Relaxed surfaces of Cs2CuInCl6 (Fm-3m)

Miller indices refer to the conventional cell with roughly a = 10.2 Å. A slab's termination, or an adsorbate's site, needn't be the most stable one. Unless it was free, the lattice is the bulk crystal's, which may come from another functional.

A (111) slab (36 Cl, 12 Cs, 6 Cu and 6 In atoms), relaxed in r2SCAN with the first 38 atoms held:
60
Lattice="7.2311 0 0 0 12.5246 0 0 0 34.0925" pbc="T T F"
Cs 0 0 12.618
Cl 1.799 3.136 12.625
Cl 5.432 3.136 12.625
Cl 0 6.253 12.625
Cs 3.616 6.262 12.618
Cl 1.816 9.398 12.625
Cl 5.415 9.398 12.625
Cl 3.616 12.515 12.625
Cu 0 4.175 14.094
Cu 3.616 10.437 14.094
Cl 0 2.097 15.563
Cs 3.616 2.087 15.57
Cl 1.799 5.214 15.563
Cl 5.432 5.214 15.563
Cs 0 8.35 15.57
Cl 3.616 8.359 15.563
Cl 1.816 11.476 15.563
Cl 5.415 11.476 15.563
In 0 0 17.046
In 3.616 6.262 17.046
Cl 1.816 1.049 18.529
Cl 5.415 1.049 18.529
Cs 0 4.175 18.522
Cl 3.616 4.165 18.529
Cl 1.799 7.311 18.529
Cl 5.432 7.311 18.529
Cl 0 10.427 18.529
Cs 3.616 10.437 18.522
Cu 3.616 2.087 19.998
Cu 0 8.35 19.998
Cs 0 0 21.474
Cl 3.616 0.01 21.467
Cl 1.816 3.126 21.467
Cl 5.415 3.126 21.467
Cl 0 6.272 21.467
Cs 3.616 6.262 21.474
Cl 1.799 9.389 21.467
Cl 5.432 9.389 21.467
Cl 0 10.314 9.411
Cl 1.908 1.08 9.472
Cl 5.323 1.08 9.472
Cu 0 12.507 9.459
Cs 0 4.284 9.624
Cl 3.616 4.113 9.709
Cl 1.795 7.334 9.717
Cl 5.436 7.334 9.717
Cs 3.616 10.319 9.654
In 0 8.29 11.101
In 3.616 2.136 11.151
In 3.616 10.389 22.941
In 0 4.235 22.992
Cs 3.616 2.205 24.439
Cl 1.795 5.19 24.375
Cl 5.436 5.19 24.375
Cl 3.616 8.412 24.383
Cs 0 8.24 24.469
Cu 0 0.017 24.633
Cl 1.908 11.444 24.621
Cl 5.323 11.444 24.621
Cl 0 2.211 24.682

A (111) slab (18 Cl, 6 Cs, 3 Cu and 3 In atoms), relaxed in r2SCAN with the first 15 atoms held:
30
Lattice="7.2311 0 0 -3.6155 6.2623 0 0 0 32.6233" pbc="T T F"
Cs 0 0 12.618
Cl -1.799 3.136 12.625
Cl 1.799 3.136 12.625
Cl 0 6.253 12.625
Cu 0 4.175 14.094
Cl 0 2.097 15.563
Cs 3.616 2.087 15.57
Cl -1.799 5.214 15.563
Cl 1.799 5.214 15.563
In 0 0 17.046
Cl 1.816 1.049 18.529
Cl 5.415 1.049 18.529
Cs 0 4.175 18.522
Cl 3.616 4.165 18.529
Cu 3.616 2.087 19.998
Cu 0 0 9.373
Cl 1.9 1.097 9.39
Cl 5.331 1.097 9.39
Cl 3.616 4.069 9.39
Cs 0 4.175 9.686
In 3.616 2.087 11.177
Cl 3.616 0.008 21.334
Cl 1.814 3.127 21.334
Cl 5.417 3.127 21.334
Cs 0 0 21.553
In 0 4.175 23.034
Cl 0 2.089 24.294
Cl -1.807 5.218 24.294
Cl 1.807 5.218 24.294
Cs 3.616 2.087 24.429

A (311) slab (48 Cl, 16 Cs, 8 Cu and 8 In atoms), relaxed in r2SCAN with the first 22 atoms held:
80
Lattice="12.5246 0 0 4.1749 13.8465 0 0 0 28.7134" pbc="T T F"
In 10.437 0.629 12.815
In 12.525 7.553 12.815
Cs 6.262 1.888 13.586
Cl 12.534 1.894 13.589
Cl 7.311 5.348 13.575
Cl 13.573 5.339 13.589
Cs 8.35 8.811 13.586
Cl 14.622 8.817 13.589
Cl 9.398 12.272 13.575
Cl 15.661 12.263 13.589
Cu 2.087 3.147 14.357
Cu 4.175 10.07 14.357
Cl 9.389 0.946 15.138
Cl 3.126 0.954 15.124
Cl 4.165 4.4 15.124
Cs 10.437 4.406 15.128
Cl 5.214 7.878 15.124
Cl 11.476 7.869 15.138
Cl 6.253 11.323 15.124
Cs 12.525 11.329 15.128
In 6.262 5.664 15.898
In 8.35 12.588 15.898
Cl 9.603 4.656 8.447
Cl 5.058 11.464 8.418
Cl 1.828 1.698 8.471
Cl 11.897 11.549 8.543
Cl 3.339 4.717 8.625
Cl 4.441 8.18 8.644
Cu 5.639 13.477 8.557
Cs 8.454 1.221 8.941
Cs 10.581 8.133 8.929
Cl 4.987 0.513 9.464
In 4.006 2.682 9.626
Cu 7.83 5.12 9.603
In 6.192 9.402 9.68
Cl 8.228 10.651 9.7
Cl 7.424 7.267 10.309
Cl 6.273 3.67 10.35
Cs 14.804 10.589 10.372
Cl 11.516 0.227 10.55
Cs 12.374 3.873 10.479
Cl 13.598 7.3 10.551
Cu 11.682 11.546 10.69
Cl 3.082 2.778 11.921
Cs 4.238 6.277 11.946
Cl 9.423 2.731 12.008
Cl 10.504 6.369 12.02
Cl 5.288 9.82 11.957
Cl 12.474 13.228 12.029
Cl 11.409 9.785 12.061
Cs 6.365 13.2 12.069
Cs 12.422 0.017 16.644
Cl 7.378 3.432 16.653
Cl 8.283 6.848 16.694
Cl 9.364 10.486 16.706
Cl 10.488 13.835 16.684
Cl 13.499 3.397 16.757
Cs 14.549 6.94 16.768
Cl 3.18 10.439 16.792
Cu 7.105 1.671 18.024
Cl 5.189 5.918 18.162
Cs 6.413 9.345 18.234
Cl 7.271 12.99 18.163
Cs 3.983 2.628 18.341
Cl 11.363 5.95 18.404
Cl 12.514 9.547 18.363
Cl 10.559 2.567 19.014
In 12.595 3.815 19.033
Cu 10.957 8.097 19.11
In 14.781 10.535 19.087
Cl 13.8 12.704 19.25
Cs 8.206 5.084 19.784
Cs 10.333 11.996 19.773
Cl 1.822 5.037 20.07
Cl 2.924 8.5 20.089
Cl 6.89 1.668 20.17
Cl 4.434 11.519 20.242
Cu 4.799 13.586 20.157
Cl 1.204 1.753 20.296
Cl 9.184 8.561 20.266

A (210) slab (30 Cl, 10 Cs, 5 Cu and 5 In atoms), relaxed in r2SCAN with the first 14 atoms held:
50
Lattice="10.2263 0 0 -5.1132 11.4334 0 0 0 27.824" pbc="T T F"
Cl 0 0.011 12.774
Cs -2.557 5.717 12.769
Cs 2.557 5.717 12.769
Cl 0 11.423 12.763
Cu 0 2.287 13.912
Cl 2.545 2.287 13.912
In 5.113 2.287 13.912
Cl 7.682 2.287 13.912
Cl 0 8.009 13.901
Cl 5.113 7.998 13.923
Cl 0 4.563 15.05
Cl 5.113 4.584 15.061
Cs -2.557 10.29 15.055
Cs 2.557 10.29 15.055
Cl 0.016 2.716 7.569
Cs 2.702 7.949 8.273
Cl 7.012 4.039 8.714
Cl 0.084 10.35 8.693
Cl 2.866 4.583 9.033
In -0.777 4.333 9.065
Cl -0.499 6.675 9.199
Cl 5.159 10.296 9.44
Cu 4.996 4.688 9.601
Cu -1.161 9.522 10.169
Cs 2.5 1.309 10.271
Cl 5.331 6.879 10.417
Cs 7.522 0.866 10.472
Cl -0.245 3.486 11.293
Cl 5.141 3.367 11.623
Cl 2.604 9.012 11.571
In 5.089 9.097 11.645
Cl -2.515 9.099 11.747
Cl -2.598 6.908 16.077
Cl 5.085 1.207 16.201
In 0.024 6.91 16.179
Cl 2.509 6.995 16.253
Cl 0.245 1.088 16.531
Cs 2.704 3.708 17.352
Cl -0.218 9.128 17.407
Cs 7.727 3.264 17.553
Cu 6.274 6.484 17.655
Cu 0.117 11.318 18.223
Cl -0.046 5.711 18.384
Cl 5.613 9.332 18.625
In 0.777 0.241 18.759
Cl 2.247 11.423 18.791
Cl 3.215 0.534 19.11
Cl 5.029 5.656 19.131
Cs 2.411 8.058 19.551
Cl -0.016 1.857 20.255

A (211) slab (30 Cl, 10 Cs, 5 Cu and 5 In atoms), relaxed in r2SCAN with the first 14 atoms held:
50
Lattice="7.2311 0 0 0 17.7125 0 0 0 26.8269" pbc="T T F"
Cl 1.799 7.373 12.365
Cl 5.432 7.373 12.365
Cl 1.816 16.243 12.375
Cl 5.415 16.243 12.375
Cu 3.616 0 13.413
Cl 0 4.435 13.404
Cs 3.616 4.428 13.413
In 3.616 8.856 13.413
Cl 0 13.277 13.423
Cs 3.616 13.284 13.413
Cl 1.816 1.469 14.452
Cl 5.415 1.469 14.452
Cl 1.799 10.339 14.462
Cl 5.432 10.339 14.462
Cl 4.379 1.505 7.472
Cl 4.412 10.756 7.957
Cl 0.054 7.555 8.877
Cs 3.638 7.614 8.977
Cl 1.618 3.979 9.1
Cs 3.668 16.082 9.08
In 3.697 2.899 9.235
Cl 0.064 16.29 9.359
Cu 3.501 11.953 9.473
Cl 5.32 4.458 9.973
Cl 1.856 13.284 10.159
Cl 5.431 13.373 10.288
Cs 7.118 10.498 10.913
Cu 7.227 7.181 10.993
Cl 3.539 1.397 11.179
Cs 7.192 1.516 11.346
In 0.005 14.748 11.342
Cl 3.555 10.325 11.384
Cl 3.555 7.388 15.443
In 0.005 2.964 15.485
Cs 7.192 16.197 15.48
Cl 3.539 16.315 15.648
Cu 7.227 10.532 15.834
Cs 7.118 7.215 15.914
Cl 5.431 4.34 16.539
Cl 1.856 4.428 16.668
Cl 5.32 13.255 16.854
Cu 3.501 5.759 17.354
Cl 0.064 1.422 17.467
In 3.697 14.814 17.592
Cs 3.668 1.631 17.747
Cl 1.618 13.733 17.727
Cs 3.638 10.099 17.85
Cl 0.054 10.158 17.95
Cl 4.412 6.956 18.87
Cl 4.379 16.207 19.355
